Relaxed crystal structures

SrTm2Se4 (Pnma), relaxed in r2SCAN+rVV10:
{"group": "Pnma", "cell": {"a": 12.433, "b": 4.067, "c": 14.71}, "sites": [["Sr", "4c", 0.76, 0.25, 0.6661], ["Tm", "4c", 0.4169, 0.25, 0.0977], ["Tm", "4c", 0.4388, 0.25, 0.6106], ["Se", "4c", 0.2048, 0.25, 0.1686], ["Se", "4c", 0.1283, 0.25, 0.47], ["Se", "4c", 0.5273, 0.25, 0.7844], ["Se", "4c", 0.4094, 0.25, 0.4233]]}

SrEr2Se4 (Pnma), relaxed in r2SCAN+rVV10:
{"group": "Pnma", "cell": {"a": 12.455, "b": 4.083, "c": 14.764}, "sites": [["Sr", "4c", 0.7598, 0.25, 0.6657], ["Er", "4c", 0.4172, 0.25, 0.0979], ["Er", "4c", 0.4378, 0.25, 0.6104], ["Se", "4c", 0.2052, 0.25, 0.17], ["Se", "4c", 0.1291, 0.25, 0.4701], ["Se", "4c", 0.5268, 0.25, 0.7843], ["Se", "4c", 0.4096, 0.25, 0.4228]]}

SrSc2S4 (Cmcm), relaxed in r2SCAN+rVV10:
{"group": "Cmcm", "cell": {"a": 3.795, "b": 12.35, "c": 12.839}, "sites": [["Sr", "4c", 0, 0.3895, 0.25], ["Sc", "8f", 0, 0.135, 0.0671], ["S", "4c", 0, 0.066, 0.25], ["S", "4b", 0, 0.5, 0], ["S", "8f", 0, 0.232, 0.6105]]}

SrLu2S4 (Cmcm), relaxed in r2SCAN+rVV10:
{"group": "Cmcm", "cell": {"a": 3.882, "b": 12.717, "c": 13.174}, "sites": [["Sr", "4c", 0, 0.388, 0.25], ["Lu", "8f", 0, 0.1345, 0.0683], ["S", "4c", 0, 0.0567, 0.25], ["S", "4b", 0, 0.5, 0], ["S", "8f", 0, 0.2306, 0.6132]]}

SrTa2N4 (Pnma), relaxed in r2SCAN+rVV10:
{"group": "Pnma", "cell": {"a": 9.851, "b": 3.134, "c": 11.265}, "sites": [["Sr", "4c", 0.7537, 0.25, 0.6545], ["Ta", "4c", 0.4302, 0.25, 0.1055], ["Ta", "4c", 0.4258, 0.25, 0.6031], ["N", "4c", 0.2054, 0.25, 0.1444], ["N", "4c", 0.1103, 0.25, 0.4799], ["N", "4c", 0.5241, 0.25, 0.7829], ["N", "4c", 0.4291, 0.25, 0.4273]]}
